Relaxed crystal structures

Hg2Mo2O7 (P2/c), relaxed in r2SCAN:
{"group": "P2/c", "cell": {"a": 6.028, "b": 3.983, "c": 14.436, "beta": 104.67}, "sites": [["Hg", "4g", 0.1448, 0.1637, 0.0635], ["Mo", "4g", 0.3109, 0.4717, 0.8158], ["O", "2e", 0, 0.4499, 0.25], ["O", "4g", 0.294, 0.4667, 0.4312], ["O", "4g", 0.3098, 0.0366, 0.8042], ["O", "4g", 0.3657, 0.4601, 0.1688]]}

Na2MoO4 (Fddd), relaxed in r2SCAN:
{"group": "Fddd", "origin": 2, "cell": {"a": 6.388, "b": 12.662, "c": 10.332}, "sites": [["Na", "16g", 0.125, 0.125, 0.4441], ["Mo", "8a", 0.125, 0.125, 0.125], ["O", "32h", -0.0322, 0.0476, 0.2292]]}

K2MoO4 (P21/c), relaxed in r2SCAN:
{"group": "P2_1/n", "cell": {"a": 6.258, "b": 7.739, "c": 10.62, "beta": 94.44}, "sites": [["K", "4e", 0.2824, 0.3385, 0.568], ["K", "4e", 0.2804, -0.0019, 0.2885], ["Mo", "4e", 0.2308, 0.7826, 0.5818], ["O", "4e", 0.2769, 0.0035, 0.5557], ["O", "4e", 0.1576, 0.6777, 0.4362], ["O", "4e", 0.4725, 0.6849, 0.644], ["O", "4e", 0.0275, 0.754, 0.6875]]}

Na2MoO4 (Cmcm), relaxed in r2SCAN:
{"group": "Cmcm", "cell": {"a": 6.162, "b": 9.419, "c": 7.164}, "sites": [["Na", "4c", 0, 0.686, 0.25], ["Na", "4a", 0, 0, 0], ["Mo", "4c", 0, 0.3546, 0.25], ["O", "8g", 0.2318, 0.467, 0.25], ["O", "8f", 0, 0.2459, 0.0502]]}

Na2MoO4 (I-42d), relaxed in r2SCAN:
{"group": "I-42d", "cell": {"a": 7.945, "c": 7.42}, "sites": [["Na", "8d", 0.1615, 0.25, 0.125], ["Mo", "4b", 0, 0, 0.5], ["O", "16e", 0.3161, 0.4961, 0.1344]]}
